Relaxed structures: I-42m Cu2HgSiTe4(001) on P42/nmc HgI2(001)

1 cell of Cu2HgSiTe4(001) on 2 of HgI2(001), with [100] along [110]; the film is strained by +1.7% and +1.7% in the plane and −2.3% along its normal. The learned potential PET-MAD placed the film on the substrate, for up to three pairs of terminations. DFT then relaxed up to 6 Å on each side of the interface, with the rest of the substrate held and the rest of the film rigid, and the same atoms of each slab alone.

The interface (8 Cu, 12 Hg, 16 I, 4 Si and 16 Te atoms), relaxed in r2SCAN+rVV10:
56
Lattice="4.4026 4.4026 0 -4.4026 4.4026 0 0 0 60.48" pbc="T T F"
I -2.188 4.402 7.586
I 2.215 4.402 7.586
Hg -4.388 4.395 9.357
Hg 0.015 4.395 9.357
I 0.012 2.2 11.122
I 0.012 6.602 11.122
I -2.201 4.403 13.769
I 2.201 4.403 13.769
Hg -2.201 2.201 15.539
Hg 2.201 2.201 15.539
I 0 2.201 17.309
I 0 6.604 17.309
I -2.201 4.403 20.055
I 2.201 4.403 20.055
Hg 0 0 21.825
Hg 0 4.403 21.825
I 0 2.201 23.595
I 0 6.604 23.595
I 2.179 4.345 26.262
I -2.244 4.464 26.27
Hg -2.078 2.189 27.917
Hg -2.1 6.598 28.119
I 0.003 2.311 29.818
I 0.152 6.592 29.81
Cu 0.06 4.501 31.69
Te 2.414 4.254 32.461
Te -2.301 4.664 32.466
Hg -2.157 2.256 33.991
Si 2.249 2.26 34.037
Te 0.228 2.266 35.593
Te -0.134 6.658 35.596
Cu 0.05 0.059 36.896
Cu 0.048 4.46 36.897
Te -2.147 4.281 38.21
Te 2.247 4.659 38.203
Si -2.157 2.266 39.776
Hg 2.241 2.271 39.777
Te 0.231 6.667 41.345
Te -0.146 2.255 41.35
Cu 0.048 0.057 42.658
Cu 0.05 4.462 42.657
Te 2.255 4.281 43.971
Te -2.156 4.659 43.964
Hg -2.161 2.271 45.538
Si 2.246 2.266 45.537
Te 0.231 2.264 47.106
Te -0.146 6.658 47.111
Cu 0.05 0.059 48.418
Cu 0.048 4.46 48.419
Te -2.163 4.3 49.726
Te 2.262 4.631 49.725
Si -2.155 2.262 51.261
Hg 2.241 2.262 51.422
Cu 0.053 0.07 52.9
Te -0.223 2.478 52.897
Te 0.311 6.464 52.896

The strained slab of I-42m Cu2HgSiTe4(001) alone (8 Cu, 4 Hg, 4 Si and 16 Te atoms), relaxed in r2SCAN+rVV10:
32
Lattice="4.4026 4.4026 0 -4.4026 4.4026 0 0 0 33.6" pbc="T T F"
Te 2.454 4.219 6.55
Cu 0.053 4.474 6.513
Te -2.35 4.715 6.551
Hg -2.158 2.265 8.08
Si 2.249 2.267 8.179
Te 0.218 2.276 9.731
Te -0.125 6.659 9.734
Cu 0.048 0.065 11.038
Cu 0.045 4.465 11.038
Te 2.244 4.664 12.345
Te -2.15 4.287 12.351
Si -2.159 2.272 13.918
Hg 2.239 2.276 13.918
Te -0.149 2.261 15.492
Te 0.228 6.673 15.487
Cu 0.045 0.062 16.799
Cu 0.048 4.467 16.799
Te 2.252 4.287 18.112
Te -2.159 4.664 18.106
Hg -2.164 2.276 19.679
Si 2.243 2.272 19.679
Te 0.228 2.27 21.247
Te -0.149 6.663 21.253
Cu 0.048 0.065 22.559
Cu 0.045 4.465 22.56
Te -2.166 4.306 23.868
Te 2.259 4.637 23.866
Si -2.158 2.268 25.403
Hg 2.238 2.267 25.564
Cu 0.05 0.075 27.042
Te -0.226 2.483 27.039
Te 0.308 6.47 27.037
